Relaxed structures: Fm-3m ScB12(110) on C2/c Cu6Sn5(001)

2 cells of ScB12(110) on 2 of Cu6Sn5(001), with [001] along [010]; the film is strained by +4.6% and −2.2% in the plane and +0.5% along its normal. The learned potential PET-MAD placed the film on the substrate, for up to three pairs of terminations. DFT then relaxed up to 6 Å on each side of the interface, with the rest of the substrate held and the rest of the film rigid, and the same atoms of each slab alone.

The interface (96 B, 36 Cu, 8 Sc and 30 Sn atoms), relaxed in r2SCAN+rVV10:
170
Lattice="-3.9916 6.0363 0 -9.1285 -6.0363 0 0 0 38.4" pbc="T T F"
Sn -7.541 -2.237 7.277
Sn -4.973 3.799 7.277
Sn -10.885 -1.466 7.646
Sn -4.325 -1.466 7.646
Cu -7.281 -4.793 7.736
Cu -4.713 1.244 7.736
Cu -6.665 -0.07 8.536
Cu -4.096 5.966 8.536
Sn -8.858 1.528 8.657
Sn -2.298 1.528 8.657
Cu -8.731 -1.163 9.467
Cu -2.171 -1.163 9.467
Sn -8.456 -3.821 9.88
Cu -10.938 0.039 9.922
Cu -4.378 0.039 9.922
Sn -5.888 2.216 9.88
Cu -10.699 -2.478 10.323
Cu -4.139 -2.478 10.323
Sn -6.489 -1.346 10.894
Sn -3.92 4.69 10.894
Cu -6.002 -3.97 11.201
Cu -3.434 2.066 11.201
Sn -9.513 -0.523 12.015
Sn -2.953 -0.523 12.015
Cu -7.904 -5.226 12.265
Cu -5.335 0.81 12.265
Sn -10.274 -3.86 12.553
Sn -7.706 2.177 12.553
Cu -7.219 -0.469 13.322
Cu -4.651 5.568 13.322
Sn -6.747 -3.115 13.649
Sn -4.179 2.922 13.649
Cu -9.123 -1.909 14.238
Cu -6.555 4.127 14.238
Cu -8.858 -4.449 14.694
Sn -11.409 -0.59 14.694
Sn -4.849 -0.59 14.694
Cu -6.29 1.588 14.694
Cu -8.523 2.826 15.149
Cu -1.963 2.826 15.149
Sn -8.346 0.182 15.723
Sn -1.809 0.189 15.727
Cu -10.6 1.617 16.038
Cu -3.999 1.724 16.065
Sn -8.943 -2.913 16.815
Sn -6.162 3.126 16.794
Cu -12.54 0.38 17.037
Cu -5.926 0.362 17.004
Sn -5.725 -2.321 17.265
Sn -3.059 3.875 17.804
Cu -7.885 -0.926 18.156
Cu -1.403 -0.785 18.215
Sn -10.137 0.407 18.379
Sn -3.642 0.833 18.503
Cu -3.621 -2.197 18.794
Sn -9.68 -4.447 19.22
Sn -7.02 1.3 19.346
Cu -5.55 -0.843 19.389
Sn -7.479 -2.449 20.322
Cu -10.043 -1.477 20.353
Cu -9.047 2.352 20.425
Cu -2.813 2.94 20.362
Cu -3.842 5.282 20.496
Cu -11.18 0.956 20.607
Sn -2.381 -1.15 20.737
Cu -4.813 1.454 20.727
B -4.263 3.619 21.875
B -8.892 0.759 21.96
Sc -9.841 -4.324 22.103
Sc -5.309 -1.273 22.12
B -10.268 -0.249 22.101
B -5.702 2.755 22.169
B -10.243 -1.944 22.468
B -11.85 0.411 22.525
B -5.757 1.045 22.53
B -7.297 -2.561 22.645
B -2.723 0.342 22.584
B -8.564 2.335 22.618
B -2.684 3.334 22.62
B -7.256 3.471 22.564
B -7.376 0.379 22.69
B -3.984 5.232 22.696
B -7.734 -4.083 23.409
B -8.839 -2.441 23.401
B -11.415 -1.03 23.392
B -4.259 0.569 23.388
B -6.852 2.031 23.417
B -5.996 -3.296 23.522
B -3.173 -1.08 23.464
B -2.828 1.85 23.494
B -7.47 -1.108 23.583
B -1.416 -0.307 23.572
B -9.073 -3.786 24.476
B -5.993 -1.733 24.5
B -4.537 -0.767 24.477
Sc -9.453 0.293 24.505
B -1.391 1.28 24.499
Sc -4.853 3.34 24.478
B -11.513 -1.07 25.14
B -2.859 1.925 25.241
B -6.928 1.978 25.168
B -7.574 -4.147 25.302
B -5.943 -3.333 25.251
B -8.817 -2.248 25.294
B -7.429 -1.076 25.298
B -3.033 -1.107 25.332
B -1.378 -0.31 25.289
B -4.244 0.742 25.307
B -8.496 2.227 26.04
B -2.741 3.439 26.032
B -10.215 -1.777 26.106
B -11.654 0.41 26.102
B -7.296 0.433 26.062
B -5.639 1.244 26.107
B -7.111 3.446 26.123
B -3.928 5.252 26.055
B -7.242 -2.579 26.171
B -2.679 0.448 26.179
Sc -9.74 -4.225 27.01
Sc -5.176 -1.207 27.01
B -10.206 -0.197 26.951
B -8.736 0.774 26.969
B -5.642 2.821 26.951
B -4.171 3.792 26.969
B -7.214 -2.558 27.906
B -10.186 -1.812 27.863
B -7.298 0.41 27.929
B -11.686 0.454 27.866
B -2.65 0.46 27.906
B -5.621 1.206 27.863
B -8.51 2.239 27.93
B -2.734 3.428 27.929
B -7.122 3.472 27.866
B -3.946 5.257 27.93
B -7.645 -4.066 28.696
B -8.771 -2.362 28.694
B -11.461 -1.026 28.719
B -3.08 -1.047 28.696
B -4.207 0.656 28.694
B -6.896 1.993 28.719
B -5.926 -3.323 28.795
B -7.412 -1.073 28.793
B -1.362 -0.305 28.795
B -2.847 1.945 28.793
Sc -9.46 0.291 29.454
Sc -4.896 3.309 29.454
B -9.07 -3.78 29.778
B -5.962 -1.731 29.819
B -4.505 -0.762 29.778
B -1.397 1.288 29.819
B -11.289 -0.917 30.448
B -6.724 2.101 30.448
B -5.824 -3.408 30.55
B -7.449 -0.952 30.549
B -1.259 -0.39 30.55
B -2.885 2.066 30.549
B -7.661 -3.964 30.815
B -8.678 -2.42 30.823
B -3.097 -0.946 30.815
B -4.114 0.598 30.823
B -10.241 -2.042 31.092
B -11.916 0.487 31.099
B -7.385 0.661 31.134
B -5.677 0.976 31.092
B -8.306 2.056 31.136
B -7.352 3.505 31.099
B -2.821 3.68 31.134
B -3.742 5.074 31.136
B -6.992 -2.418 31.164
B -2.428 0.601 31.164

The strained slab of Fm-3m ScB12(110) alone (96 B and 8 Sc atoms), relaxed in r2SCAN+rVV10:
104
Lattice="-3.9916 6.0363 0 -9.1285 -6.0363 0 0 0 22.4" pbc="T T F"
Sc -8.724 -2.128 6.549
Sc -4.16 0.89 6.549
B -12.253 -0.123 6.721
B -7.689 2.895 6.721
B -9.05 1.993 6.779
B -4.485 5.011 6.779
B -8.308 -4.508 7.04
B -3.744 -1.49 7.04
B -10.752 -0.814 7.04
B -6.187 2.204 7.04
B -6.691 -3.967 7.239
B -6.853 -0.891 7.164
B -2.127 -0.949 7.239
B -9.62 0.462 7.238
B -2.289 2.127 7.164
B -5.056 3.481 7.238
B -9.783 -3.972 7.834
B -10.836 -2.38 7.834
B -5.219 -0.954 7.834
B -6.272 0.638 7.834
B -6.499 -2.338 8.035
B -8.046 0.002 8.035
B -11.191 0.579 8.038
B -1.934 0.68 8.035
B -3.482 3.021 8.035
B -6.627 3.597 8.038
B -8.016 -1.66 8.835
B -3.452 1.358 8.835
B -9.49 -2.635 8.907
B -4.926 0.383 8.907
Sc -8.506 2.354 9.15
Sc -3.942 5.372 9.15
B -9.763 -4.124 9.804
B -10.968 -2.302 9.803
B -6.597 -2.331 9.775
B -5.199 -1.106 9.804
B -8.079 -0.092 9.775
B -11.071 0.659 9.764
B -6.404 0.716 9.803
B -2.033 0.687 9.775
B -3.514 2.926 9.775
B -6.507 3.677 9.764
B -6.716 -3.819 10.6
B -2.152 -0.801 10.6
B -9.494 0.382 10.599
B -4.93 3.4 10.599
B -8.377 -4.618 10.658
B -3.813 -1.6 10.658
B -10.881 -0.834 10.656
B -6.764 -0.832 10.685
B -6.316 2.185 10.656
B -2.2 2.186 10.685
B -12.342 -0.183 11.493
B -9.247 1.863 11.511
B -7.778 2.835 11.493
B -4.683 4.881 11.511
Sc -8.819 -2.188 11.552
Sc -4.254 0.83 11.552
B -8.37 -4.602 12.408
B -3.806 -1.584 12.408
B -10.864 -0.833 12.405
B -6.777 -0.842 12.448
B -6.3 2.185 12.405
B -2.213 2.176 12.448
B -6.692 -3.808 12.472
B -2.128 -0.789 12.472
B -9.475 0.398 12.471
B -4.911 3.416 12.471
B -9.786 -4.054 13.238
B -10.912 -2.35 13.236
B -5.221 -1.036 13.238
B -6.348 0.668 13.236
B -6.577 -2.327 13.337
B -8.066 -0.079 13.335
B -11.089 0.648 13.26
B -2.013 0.691 13.337
B -3.502 2.94 13.335
B -6.525 3.666 13.26
Sc -8.519 2.34 13.996
Sc -3.955 5.359 13.996
B -9.49 -2.631 14.32
B -4.926 0.387 14.32
B -8.029 -1.67 14.361
B -3.465 1.348 14.361
B -11.256 0.532 14.99
B -6.692 3.55 14.99
B -6.539 -2.454 15.092
B -8.163 0.003 15.091
B -1.975 0.564 15.092
B -3.598 3.022 15.091
B -9.872 -3.999 15.357
B -10.895 -2.458 15.365
B -5.308 -0.981 15.357
B -6.331 0.56 15.365
B -8.31 -4.378 15.641
B -3.746 -1.359 15.641
B -10.631 -0.872 15.634
B -6.067 2.146 15.634
B -6.603 -4.067 15.677
B -6.993 -0.991 15.706
B -2.039 -1.049 15.677
B -9.672 0.576 15.676
B -2.429 2.027 15.706
B -5.108 3.594 15.676

The interface (96 B, 36 Cu, 8 Sc and 30 Sn atoms), relaxed in r2SCAN+rVV10:
170
Lattice="-3.9916 6.0363 0 -9.1285 -6.0363 0 0 0 38.4" pbc="T T F"
Sn -8.723 1.266 7.252
Sn -2.163 1.266 7.252
Cu -8.8 -1.233 7.878
Cu -2.24 -1.233 7.878
Sn -8.371 -3.807 8.098
Sn -5.802 2.23 8.098
Cu -10.925 0.068 8.203
Cu -4.365 0.068 8.203
Cu -10.751 -2.495 8.563
Cu -4.191 -2.495 8.563
Sn -6.494 -1.225 8.982
Sn -3.926 4.811 8.982
Cu -6.026 -3.913 9.527
Cu -3.457 2.123 9.527
Sn -9.562 -0.494 10.335
Sn -3.002 -0.494 10.335
Cu -7.924 -5.193 10.556
Cu -5.356 0.843 10.556
Sn -10.244 -3.877 10.769
Sn -7.675 2.159 10.769
Cu -7.222 -0.478 11.554
Cu -4.653 5.558 11.554
Sn -6.751 -3.068 11.904
Sn -4.183 2.969 11.904
Cu -9.123 -1.909 12.494
Cu -6.555 4.127 12.494
Cu -8.858 -4.449 12.949
Sn -11.409 -0.59 12.949
Sn -4.849 -0.59 12.949
Cu -6.29 1.588 12.949
Cu -8.523 2.826 13.405
Cu -1.963 2.826 13.405
Sn -8.344 0.167 13.994
Sn -1.784 0.167 13.994
Cu -10.594 1.638 14.321
Cu -4.033 1.638 14.321
Sn -8.845 -2.915 15.09
Sn -6.277 3.122 15.09
Cu -8.516 -5.631 15.378
Cu -5.948 0.405 15.378
Sn -3.093 3.77 15.633
Sn -5.662 -2.31 15.656
Cu -7.861 -0.842 16.457
Cu -1.341 -0.775 16.458
Sn -10.092 0.625 16.692
Sn -3.594 0.625 16.783
Cu -3.446 -2.011 17.243
Cu -9.974 -1.972 17.283
Sn -9.645 -4.553 17.809
Cu -5.643 -0.818 17.813
Cu -12.204 -0.71 17.805
Sn -6.971 1.402 17.785
Cu -2.871 2.814 18.12
Cu -5.33 -3.352 18.234
Sn -5.19 3.943 18.802
Sn -7.805 -2.128 18.903
Cu -7.225 -4.723 19.054
Cu -4.621 1.245 19.23
Sn -4.43 -1.614 20.057
Sn -10.948 -1.205 20.088
Sn -8.902 0.991 20.306
Cu -9.107 -5.591 20.392
Cu -6.581 -0.235 20.392
Sn -2.194 1.8 20.404
Cu -6.433 2.348 20.622
Cu -2.159 -0.835 20.802
Sc -8.679 -2.108 21.996
B -4.517 5.037 22.05
Sc -4.378 0.88 22.073
B -12.218 -0.164 22.19
B -7.791 2.871 22.341
B -6.574 -0.675 22.446
B -9.269 1.943 22.36
B -8.32 -4.483 22.463
B -6.856 -3.609 22.591
B -3.696 -1.438 22.592
B -10.697 -0.872 22.588
B -9.338 0.224 22.73
B -2.278 2.118 22.73
B -6.226 2.23 22.678
B -2.045 -0.892 22.89
B -4.985 3.515 22.863
B -11.04 0.682 23.346
B -9.763 -3.985 23.369
B -10.823 -2.401 23.416
B -6.713 -2.103 23.431
B -5.167 -0.978 23.412
B -7.91 -0.296 23.506
B -6.31 0.698 23.486
B -3.497 2.966 23.62
B -6.599 3.635 23.597
B -1.902 0.69 23.663
B -3.458 1.332 24.412
B -9.511 -2.701 24.533
B -4.911 0.368 24.48
B -8.053 -1.727 24.599
Sc -8.463 2.25 24.638
Sc -3.93 5.3 24.588
B -10.99 0.678 25.115
B -6.524 -2.355 25.204
B -9.745 -4.287 25.262
B -11.042 -2.278 25.303
B -5.183 -1.157 25.315
B -8.045 -0.106 25.273
B -3.497 2.875 25.339
B -6.512 3.662 25.3
B -6.408 0.691 25.351
B -2.062 0.683 25.357
B -6.656 -3.866 26.017
B -9.488 0.399 26.048
B -8.332 -4.714 26.097
B -10.917 -0.797 26.106
B -2.175 -0.817 26.137
B -4.922 3.355 26.128
B -3.811 -1.626 26.178
B -6.774 -0.89 26.181
B -6.314 2.165 26.173
B -2.146 2.192 26.223
Sc -8.824 -2.217 27.046
B -12.348 -0.212 26.988
Sc -4.26 0.801 27.046
B -9.253 1.834 27.006
B -7.784 2.806 26.988
B -4.689 4.852 27.006
B -8.376 -4.631 27.902
B -3.811 -1.613 27.902
B -10.87 -0.863 27.899
B -6.783 -0.871 27.942
B -2.218 2.147 27.942
B -6.306 2.156 27.899
B -6.698 -3.837 27.966
B -2.134 -0.819 27.966
B -9.481 0.369 27.965
B -4.917 3.387 27.965
B -9.791 -4.083 28.733
B -10.918 -2.379 28.73
B -5.227 -1.065 28.733
B -6.354 0.639 28.73
B -6.583 -2.356 28.831
B -8.072 -0.108 28.829
B -11.095 0.619 28.755
B -2.019 0.662 28.831
B -3.508 2.91 28.829
B -6.53 3.637 28.755
Sc -8.525 2.311 29.491
Sc -3.961 5.329 29.491
B -9.496 -2.66 29.814
B -4.932 0.358 29.814
B -8.035 -1.699 29.855
B -3.47 1.319 29.855
B -11.262 0.503 30.484
B -6.698 3.521 30.484
B -6.545 -2.483 30.586
B -8.168 -0.026 30.585
B -1.981 0.535 30.586
B -3.604 2.993 30.585
B -9.878 -4.029 30.852
B -10.901 -2.487 30.86
B -5.314 -1.01 30.852
B -6.337 0.531 30.86
B -8.316 -4.407 31.135
B -3.752 -1.389 31.135
B -10.637 -0.901 31.128
B -6.072 2.117 31.128
B -6.609 -4.096 31.172
B -2.045 -1.078 31.172
B -6.999 -1.02 31.201
B -9.678 0.547 31.17
B -2.435 1.998 31.201
B -5.114 3.565 31.17

The interface (96 B, 36 Cu, 8 Sc and 30 Sn atoms), relaxed in r2SCAN+rVV10:
170
Lattice="-3.9916 6.0363 0 -9.1285 -6.0363 0 0 0 38.4" pbc="T T F"
Sn -7.541 -2.237 7.264
Sn -4.973 3.799 7.264
Sn -10.885 -1.466 7.633
Sn -4.325 -1.466 7.633
Cu -7.281 -4.793 7.723
Cu -4.713 1.244 7.723
Cu -6.665 -0.07 8.523
Cu -4.096 5.966 8.523
Sn -8.858 1.528 8.644
Sn -2.298 1.528 8.644
Cu -8.731 -1.163 9.454
Cu -2.171 -1.163 9.454
Sn -8.456 -3.821 9.867
Cu -10.938 0.039 9.909
Cu -4.378 0.039 9.909
Sn -5.888 2.216 9.867
Cu -10.699 -2.478 10.31
Cu -4.139 -2.478 10.31
Sn -6.489 -1.346 10.881
Sn -3.92 4.69 10.881
Cu -6.002 -3.97 11.188
Cu -3.434 2.066 11.188
Sn -9.513 -0.523 12.002
Sn -2.953 -0.523 12.002
Cu -7.904 -5.226 12.252
Cu -5.335 0.81 12.252
Sn -10.274 -3.86 12.54
Sn -7.706 2.177 12.54
Cu -7.219 -0.469 13.309
Cu -4.651 5.568 13.309
Sn -6.747 -3.115 13.636
Sn -4.179 2.922 13.636
Cu -9.123 -1.909 14.225
Cu -6.555 4.127 14.225
Cu -8.858 -4.449 14.681
Sn -11.409 -0.59 14.681
Sn -4.849 -0.59 14.681
Cu -6.29 1.588 14.681
Cu -8.523 2.826 15.136
Cu -1.963 2.826 15.136
Sn -8.379 0.207 15.659
Sn -1.784 0.207 15.733
Cu -10.566 1.682 16.093
Cu -3.992 1.685 16.085
Sn -8.802 -2.966 16.723
Sn -6.185 3.111 16.798
Cu -5.95 0.393 16.93
Cu -12.478 0.403 17.084
Sn -5.579 -2.235 17.524
Sn -3.072 3.79 17.543
Cu -7.859 -0.843 17.952
Cu -1.307 -0.699 18.151
Sn -10.108 0.42 18.423
Sn -3.753 0.549 18.539
Cu -9.919 -2.265 18.913
Cu -3.303 -2.073 18.943
Sn -7.036 1.185 19.541
Sn -9.63 -4.714 19.887
Cu -2.817 2.564 20.024
Sn -7.58 -2.158 20.127
Cu -9.098 2.615 20.091
Cu -11.526 -1.107 20.31
Cu -4.982 -1.007 20.421
Sn -5.096 4.222 20.483
Cu -11.01 1.298 20.579
Cu -4.849 1.448 20.821
B -8.057 1.929 22.049
B -5.089 -2.6 22.11
B -11.066 -0.193 22.12
B -3.189 1.93 22.107
B -6.296 2.613 22.055
B -8.239 -4.514 22.177
B -7.935 -1.294 22.192
B -3.937 -1.274 22.172
B -0.583 0.42 22.233
B -3.502 4.867 22.201
B -9.561 -0.722 22.844
B -8.145 0.332 22.801
B -3.651 0.251 22.771
B -8.112 -2.959 22.916
B -2.041 0.951 22.934
B -4.89 2.149 22.881
B -6.57 -2.099 22.954
B -7.561 3.312 22.992
B -3.583 3.341 23.012
B -12.332 0.171 23.183
B -2.042 2.643 23.413
B -9.69 -2.396 23.461
B -6.672 -0.407 23.478
B -5.187 0.552 23.589
Sc -10.19 1.586 23.739
Sc -5.588 4.637 23.77
B -8.109 0.155 24.579
B -6.695 -1.914 24.672
B -9.533 -1.161 24.729
B -3.885 0.262 24.746
B -2.147 1.144 24.671
B -3.444 3.138 24.713
B -7.593 3.289 24.717
B -8.503 -2.735 24.753
B -12.259 0.236 24.826
B -4.961 1.848 24.764
B -5.295 -2.459 25.489
B -0.782 0.615 25.536
B -8.047 1.638 25.453
B -8.554 -4.261 25.588
B -8.009 -1.283 25.604
B -3.943 -1.262 25.556
B -10.945 -0.617 25.58
B -3.461 1.699 25.641
B -6.392 2.379 25.573
B -3.403 4.606 25.552
B -11.041 1.044 26.239
B -6.457 4.047 26.223
B -9.522 2.04 26.301
B -4.939 5.063 26.281
Sc -10.585 -2.996 26.578
Sc -5.959 0.047 26.55
B -8.489 -4.394 27.309
B -3.924 -1.376 27.309
B -8.059 -1.335 27.345
B -11.042 -0.53 27.307
B -3.495 1.683 27.345
B -6.478 2.488 27.307
B -5.327 -2.572 27.374
B -0.763 0.446 27.374
B -8.127 1.663 27.373
B -3.562 4.682 27.373
B -8.39 -2.924 28.153
B -6.754 -2.128 28.208
B -9.653 -1.018 28.154
B -3.826 0.094 28.153
B -8.277 0.177 28.206
B -2.189 0.89 28.208
B -5.089 2 28.154
B -3.713 3.195 28.206
B -12.328 0.181 28.256
B -7.763 3.199 28.256
Sc -10.269 1.541 28.795
Sc -5.705 4.559 28.795
B -9.892 -2.547 29
B -6.813 -0.511 28.991
B -5.328 0.472 29
B -2.249 2.507 28.991
B -6.722 -2.15 29.961
B -8.286 0.212 29.959
B -12.151 0.296 29.977
B -2.158 0.869 29.961
B -3.721 3.23 29.959
B -7.586 3.314 29.977
B -8.55 -2.81 30.089
B -9.61 -1.21 30.09
B -3.986 0.209 30.089
B -5.046 1.809 30.09
B -7.968 -1.274 30.648
B -3.404 1.744 30.648
B -5.214 -2.56 30.799
B -0.649 0.458 30.799
B -8.072 1.761 30.805
B -3.507 4.779 30.805
B -8.595 -4.337 30.929
B -4.031 -1.319 30.929
B -11.032 -0.657 30.928
B -6.468 2.361 30.928
B -11.066 1.014 31.249
B -6.502 4.032 31.249
Sc -10.676 -3.069 31.295
Sc -6.112 -0.051 31.295
B -9.706 1.908 31.261
B -5.141 4.926 31.261

The strained slab of Fm-3m ScB12(110) alone (96 B and 8 Sc atoms), relaxed in r2SCAN+rVV10:
104
Lattice="-3.9916 6.0363 0 -9.1285 -6.0363 0 0 0 22.4" pbc="T T F"
B -4.946 -2.575 6.612
B -0.381 0.443 6.612
B -8.003 2.048 6.612
B -3.438 5.066 6.612
B -8.485 -4.265 6.681
B -3.921 -1.246 6.681
B -10.944 -0.547 6.682
B -6.379 2.471 6.682
B -7.701 -1.075 6.796
B -3.137 1.944 6.796
B -8.163 -2.727 7.157
B -9.403 -0.852 7.157
B -3.599 0.291 7.157
B -4.838 2.166 7.157
B -6.444 -2.027 7.288
B -8.085 0.455 7.288
B -1.88 0.992 7.288
B -3.521 3.473 7.288
B -11.994 0.425 7.548
B -7.43 3.443 7.548
B -6.564 -0.323 7.9
B -2 2.696 7.9
B -9.673 -2.379 7.99
B -5.109 0.639 7.991
Sc -10.096 1.679 8.131
Sc -5.532 4.698 8.131
B -6.596 -1.899 9.049
B -8.027 0.265 9.049
B -2.031 1.119 9.049
B -3.462 3.283 9.049
B -8.386 -2.658 9.174
B -9.426 -1.084 9.173
B -12.021 0.408 9.232
B -3.822 0.36 9.174
B -4.862 1.934 9.173
B -7.456 3.426 9.232
B -5.19 -2.397 9.908
B -0.626 0.621 9.908
B -7.935 1.754 9.908
B -3.371 4.772 9.908
B -8.439 -4.165 10.013
B -7.884 -1.196 9.993
B -3.875 -1.147 10.013
B -10.834 -0.543 10.012
B -3.32 1.822 9.993
B -6.27 2.475 10.012
B -10.938 1.123 10.65
B -9.427 2.122 10.728
B -6.374 4.141 10.65
B -4.862 5.14 10.728
Sc -10.477 -2.91 10.982
Sc -5.913 0.109 10.982
B -8.391 -4.306 11.728
B -3.827 -1.288 11.728
B -10.944 -0.442 11.726
B -6.38 2.576 11.726
B -5.229 -2.484 11.793
B -7.961 -1.247 11.764
B -0.665 0.534 11.793
B -8.029 1.751 11.793
B -3.397 1.771 11.764
B -3.465 4.769 11.793
B -8.292 -2.837 12.572
B -6.656 -2.041 12.627
B -9.555 -0.93 12.573
B -3.728 0.182 12.572
B -8.18 0.265 12.625
B -2.092 0.978 12.627
B -4.991 2.088 12.573
B -3.615 3.283 12.625
B -12.23 0.269 12.675
B -7.666 3.287 12.675
Sc -10.172 1.629 13.214
Sc -5.607 4.647 13.214
B -9.794 -2.459 13.42
B -6.715 -0.424 13.41
B -5.23 0.56 13.42
B -2.151 2.595 13.41
B -6.624 -2.062 14.38
B -8.188 0.3 14.378
B -12.053 0.384 14.397
B -2.06 0.957 14.38
B -3.624 3.318 14.378
B -7.489 3.402 14.397
B -8.453 -2.722 14.508
B -9.512 -1.122 14.509
B -3.888 0.296 14.508
B -4.948 1.897 14.509
B -7.871 -1.186 15.067
B -3.306 1.832 15.067
B -5.116 -2.472 15.219
B -0.552 0.546 15.219
B -7.974 1.849 15.224
B -3.41 4.867 15.224
B -8.498 -4.249 15.348
B -3.934 -1.231 15.348
B -10.935 -0.569 15.348
B -6.37 2.449 15.348
Sc -10.578 -2.981 15.715
Sc -6.014 0.037 15.715
B -10.968 1.102 15.668
B -9.608 1.995 15.681
B -6.404 4.12 15.668
B -5.044 5.014 15.681
